Relaxed structures from a DFT study of BCl3 adsorbed on chlorinated monoclinic HfO2(-111), with 2.3 terminal Cl and 6.9 bridging Cl per nm²

They can include metastable forms and reference structures, such as a clean host or a free molecule. Learned potentials proposed many of the starting structures, and made any amorphous part.

A slab (BCl27Hf36O60), relaxed in r2SCAN+rVV10 with the first 42 atoms held:
124
Lattice="11.8704 0 0 -4.9449 11.0328 0 0 0 32" pbc="T T F"
Cl 4.511 2.11 5
Cl -1.092 5.788 5.001
Cl 5.171 9.465 5
Cl -0.351 2.509 5.469
Cl 5.913 6.187 5.468
Cl 0.31 9.863 5.469
Cl 7.944 3.608 5.684
Cl 2.34 7.286 5.684
Cl -3.265 10.963 5.684
Cl 7.888 0.628 5.99
Cl 2.283 4.305 5.99
Cl -3.322 7.982 5.99
O 10.39 0.469 7.192
Hf 9.594 2.335 7.177
O 4.785 4.146 7.191
Hf 3.989 6.012 7.177
O -0.821 7.824 7.192
Hf -1.616 9.69 7.177
Hf 3.752 2.41 7.281
Hf -1.853 6.087 7.281
Hf 4.412 9.765 7.281
O 4.139 0.48 7.472
O -1.466 4.158 7.473
O 4.799 7.835 7.473
Hf 6.124 0.074 7.667
Hf 0.519 3.752 7.667
Hf 6.784 7.429 7.666
O 1.78 2.051 7.759
O 8.045 5.729 7.76
O 2.44 9.406 7.759
Hf 0.452 0.42 7.875
Hf 6.717 4.098 7.874
Hf 1.112 7.775 7.874
O 5.896 2.092 8.122
O 0.29 5.77 8.122
O 6.556 9.447 8.122
O -0.585 2.196 8.509
O 5.681 5.873 8.509
O 0.076 9.551 8.509
O 8.383 2.891 8.671
O 2.777 6.569 8.671
O -2.828 10.246 8.671
O 3.76 2.921 9.389
O -1.845 6.599 9.388
O 4.42 10.276 9.389
O 6.624 0.19 9.748
O 1.019 3.868 9.748
O 7.284 7.545 9.748
O 0.229 0.289 9.986
O 6.495 3.966 9.986
O 0.89 7.644 9.986
Hf 5.439 2.032 10.284
Hf -0.167 5.71 10.284
Hf 6.098 9.387 10.284
O 4.192 0.409 10.451
O -1.413 4.087 10.452
O 4.852 7.764 10.451
Hf -0.273 2.315 10.623
Hf 5.992 5.993 10.622
Hf 0.388 9.67 10.622
Hf 8.528 3.476 10.667
Hf 2.922 7.154 10.667
Hf -2.682 10.833 10.666
O 9.672 1.691 10.829
O 4.067 5.369 10.828
O -1.538 9.047 10.828
Hf 8.43 0.061 10.983
Hf 2.825 3.739 10.982
Hf -2.781 7.417 10.98
O 1.754 1.82 11.296
O 8.02 5.497 11.294
O 2.415 9.174 11.297
O 7.238 1.907 11.518
O 1.633 5.586 11.516
O -3.971 9.264 11.516
O 4.497 2.843 11.884
O -1.109 6.521 11.883
O 5.157 10.197 11.885
O -0.123 2.904 12.643
O 6.142 6.583 12.642
O 0.538 10.261 12.642
O 8.845 3.584 12.751
O 3.24 7.263 12.751
O -2.365 10.942 12.75
O 7.976 0 13.148
O 2.37 3.678 13.146
O -3.234 7.356 13.144
Hf 1.547 1.678 13.413
Hf 7.814 5.355 13.409
Hf 2.208 9.032 13.413
O 0.208 0.058 13.51
O 6.473 3.735 13.509
O 0.866 7.413 13.505
Hf 7.731 2.022 13.573
Hf 2.125 5.7 13.571
Hf -3.478 9.378 13.57
O 9.716 1.622 13.812
O 4.111 5.3 13.809
O -1.494 8.978 13.808
Hf 4.5 3.37 13.994
Hf -1.106 7.047 13.99
Hf 5.16 10.724 13.996
O 3.464 1.63 14.116
Hf -1.354 3.443 14.138
O -2.142 5.306 14.112
Hf 4.912 7.12 14.137
O 4.124 8.983 14.117
Hf -0.693 10.799 14.136
Cl 5.986 1.467 15.269
Cl 0.377 5.146 15.266
Cl 6.648 8.82 15.262
Cl 0.314 2.168 15.608
Cl 6.582 5.841 15.601
Cl 0.971 9.522 15.607
Cl 8.593 3.26 15.815
Cl 2.973 6.936 15.802
Cl -2.618 10.616 15.809
Cl 3.787 3.67 16.289
Cl -1.831 7.341 16.284
Cl 4.452 11.015 16.293
Cl 5.236 7.616 18.48
B 6.947 7.621 18.819
Cl -4.053 9.126 18.812
Cl 7.77 6.13 19.156

A slab (BCl27Hf36O60), relaxed in r2SCAN+rVV10 with the first 42 atoms held:
124
Lattice="11.8704 0 0 -4.9449 11.0328 0 0 0 32" pbc="T T F"
Cl 4.511 2.11 5
Cl -1.092 5.788 5.001
Cl 5.171 9.465 5
Cl -0.351 2.509 5.469
Cl 5.913 6.187 5.468
Cl 0.31 9.863 5.469
Cl 7.944 3.608 5.684
Cl 2.34 7.286 5.684
Cl -3.265 10.963 5.684
Cl 7.888 0.628 5.99
Cl 2.283 4.305 5.99
Cl -3.322 7.982 5.99
O 10.39 0.469 7.192
Hf 9.594 2.335 7.177
O 4.785 4.146 7.191
Hf 3.989 6.012 7.177
O -0.821 7.824 7.192
Hf -1.616 9.69 7.177
Hf 3.752 2.41 7.281
Hf -1.853 6.087 7.281
Hf 4.412 9.765 7.281
O 4.139 0.48 7.472
O -1.466 4.158 7.473
O 4.799 7.835 7.473
Hf 6.124 0.074 7.667
Hf 0.519 3.752 7.667
Hf 6.784 7.429 7.666
O 1.78 2.051 7.759
O 8.045 5.729 7.76
O 2.44 9.406 7.759
Hf 0.452 0.42 7.875
Hf 6.717 4.098 7.874
Hf 1.112 7.775 7.874
O 5.896 2.092 8.122
O 0.29 5.77 8.122
O 6.556 9.447 8.122
O -0.585 2.196 8.509
O 5.681 5.873 8.509
O 0.076 9.551 8.509
O 8.383 2.891 8.671
O 2.777 6.569 8.671
O -2.828 10.246 8.671
O 3.76 2.921 9.388
O -1.846 6.599 9.388
O 4.42 10.276 9.389
O 6.624 0.19 9.748
O 1.019 3.868 9.748
O 7.284 7.545 9.748
O 0.229 0.289 9.986
O 6.495 3.966 9.986
O 0.89 7.645 9.986
Hf 5.439 2.032 10.284
Hf -0.167 5.71 10.284
Hf 6.098 9.387 10.284
O 4.192 0.409 10.451
O -1.414 4.087 10.452
O 4.851 7.764 10.45
Hf -0.273 2.315 10.623
Hf 5.992 5.993 10.621
Hf 0.388 9.67 10.623
Hf 8.528 3.476 10.667
Hf 2.922 7.155 10.667
Hf -2.683 10.833 10.667
O 9.672 1.691 10.829
O 4.067 5.369 10.828
O -1.538 9.047 10.829
Hf 8.43 0.061 10.983
Hf 2.824 3.739 10.981
Hf -2.781 7.417 10.981
O 1.754 1.82 11.296
O 8.02 5.497 11.294
O 2.415 9.175 11.297
O 7.238 1.907 11.518
O 1.633 5.586 11.516
O -3.972 9.265 11.517
O 4.497 2.842 11.884
O -1.109 6.521 11.883
O 5.157 10.197 11.885
O -0.124 2.904 12.644
O 6.142 6.584 12.64
O 0.537 10.261 12.643
O 8.845 3.583 12.751
O 3.239 7.263 12.75
O -2.365 10.943 12.751
O 7.976 0 13.148
O 2.37 3.678 13.146
O -3.235 7.356 13.144
Hf 1.547 1.678 13.413
Hf 7.813 5.355 13.409
Hf 2.207 9.032 13.414
O 0.208 0.059 13.508
O 6.473 3.735 13.506
O 0.866 7.413 13.506
Hf 7.731 2.022 13.572
Hf 2.125 5.7 13.571
Hf -3.478 9.378 13.571
O 9.715 1.621 13.814
O 4.111 5.3 13.808
O -1.494 8.978 13.808
Hf 4.501 3.369 13.99
Hf -1.107 7.047 13.992
Hf 5.16 10.723 13.994
O 3.463 1.63 14.118
Hf -1.354 3.443 14.138
O -2.142 5.305 14.111
Hf 4.912 7.121 14.135
O 4.123 8.983 14.116
Hf -0.694 10.799 14.138
Cl 5.985 1.469 15.269
Cl 0.377 5.145 15.267
Cl 6.647 8.821 15.262
Cl 0.315 2.168 15.608
Cl 6.584 5.846 15.597
Cl 0.972 9.522 15.608
Cl 8.59 3.261 15.815
Cl 2.971 6.935 15.799
Cl -2.62 10.613 15.812
Cl 3.788 3.672 16.289
Cl -1.831 7.34 16.285
Cl 4.45 11.014 16.293
Cl 5.251 7.781 18.472
B 4.906 6.148 18.99
Cl 6.19 4.981 19.088
Cl 3.282 5.71 19.422
